Relaxed surfaces of In2AsSb (R3m)

Miller indices refer to the conventional cell with roughly a = 4.5 Å, c = 21.9 Å. A slab's termination, or an adsorbate's site, needn't be the most stable one. Unless it was free, the lattice is the bulk crystal's, which may come from another functional.

A (11-20) slab (7 As, 14 In and 7 Sb atoms), relaxed in r2SCAN+rVV10:
28
Lattice="7.7312 0 0 -2.5698 7.28 0 0 0 27.7119" pbc="T T F"
Sb 5.107 4.394 6.691
As 2.561 0.843 7.115
In -2.327 7.024 7.576
In 2.708 3.384 7.804
In 6.307 3.712 9.177
Sb 6.222 0.921 9.365
In 0.989 7.263 9.42
As 1.069 4.576 9.501
Sb 4.968 4.529 11.542
In 7.635 0.042 11.619
As 2.391 0.92 11.655
In 2.285 3.607 11.692
Sb 6.228 0.902 13.856
In 6.314 3.686 13.856
As 1.074 4.572 13.856
In 0.995 7.257 13.856
In 2.285 3.607 16.019
In 7.635 0.042 16.093
As 2.391 0.92 16.057
Sb 4.968 4.529 16.17
As 1.069 4.576 18.211
Sb 6.222 0.921 18.347
In 0.989 7.263 18.292
In 6.307 3.712 18.534
In 2.708 3.384 19.907
In -2.327 7.024 20.135
As 2.561 0.843 20.597
Sb 5.107 4.394 21.021

A (01-18) slab (7 As, 14 In and 7 Sb atoms), relaxed in r2SCAN+rVV10 with the first 12 atoms held:
28
Lattice="4.4573 0 0 0 12.6138 0 0 0 27.8979" pbc="T T F"
In 0 12.497 11.632
Sb 2.229 4.664 11.703
As 2.229 10.985 11.723
In 0 6.312 11.804
Sb 0 1.514 13.934
In 2.229 9.347 13.863
In 2.229 3.162 14.035
As 0 7.835 13.954
In 0 6.197 16.094
As 2.229 4.684 16.185
Sb 2.229 10.978 16.165
In 0 0.012 16.266
Sb 2.229 10.886 6.864
As 2.229 4.358 7.126
In 0 12.286 7.725
In 0 5.622 7.825
In 2.229 3.006 9.403
In 2.229 9.608 9.416
As 0 1.528 9.545
Sb 0 7.898 9.475
As 0 1.661 18.311
In 2.229 3.147 18.394
Sb 0 7.799 18.454
In 2.229 9.505 18.582
In 0 12.259 19.989
In 0 5.672 20.246
As 2.229 11.047 20.744
Sb 2.229 4.211 21.033

A (10-11) slab (8 As, 16 In and 8 Sb atoms), relaxed in r2SCAN+rVV10 with the first 12 atoms held:
32
Lattice="7.7312 0 0 2.5698 8.5362 0 0 0 28.0986" pbc="T T F"
In 4.927 3.172 11.462
In 6.212 7.44 11.462
As 3.744 1.2 12.868
As 5.029 5.468 12.868
In 1.26 1.948 13.326
In 2.545 6.216 13.326
Sb 7.588 0.043 14.773
Sb 8.873 4.311 14.773
In 4.927 0.844 15.263
In 6.212 5.112 15.263
As 5.029 3.141 16.669
As 6.314 7.409 16.669
Sb 7.851 5.448 6.778
Sb 8.662 8.22 6.801
In 4.036 0.98 8.197
In 5.443 5.465 8.213
As 3.762 3.526 9.024
In 8.893 4.39 9.244
As 4.82 7.841 9.194
In 7.382 0.019 9.346
Sb 7.608 2.404 10.805
Sb 8.864 6.589 10.968
In 2.555 3.828 17.166
In 3.822 8.191 17.176
Sb 2.448 6.199 18.615
Sb 1.05 2.038 18.664
In 6.032 2.839 19.147
In 7.54 7.063 19.088
In 2.691 0.701 20.479
In 4.485 6.511 20.517
As 5.253 0.76 20.579
As 6.562 5.01 20.562

A (11-26) slab (7 As, 14 In and 7 Sb atoms), relaxed in r2SCAN+rVV10 with the first 12 atoms held:
28
Lattice="7.7203 0 0 2.5734 8.545 0 0 0 26.2881" pbc="T T F"
Sb 5.147 0.665 10.973
As 6.434 4.958 10.985
In 3.86 5.64 11.403
In 2.573 1.547 11.512
As 2.573 3.795 12.887
Sb 3.86 8.047 12.874
In 7.72 4.478 13.304
In 6.434 0.385 13.414
As 6.434 2.633 14.788
Sb 7.72 6.885 14.776
In 3.86 3.315 15.205
In 5.147 7.767 15.315
Sb 5.6 3.982 6.897
As 6.264 6.566 7.115
In 3.075 3.846 8.039
In 4.214 7.71 8.22
Sb 1.296 1.869 8.951
As 2.39 6.1 9.175
In 6.303 2.811 9.456
In 7.51 6.803 9.481
As 2.466 1.546 16.588
Sb 3.872 5.685 16.712
In 7.585 2.281 17.211
In 9.025 6.606 17.347
In 4.055 0.318 18.314
In 5.901 6.103 18.611
As 6.605 0.352 18.706
Sb 8.069 4.445 18.981
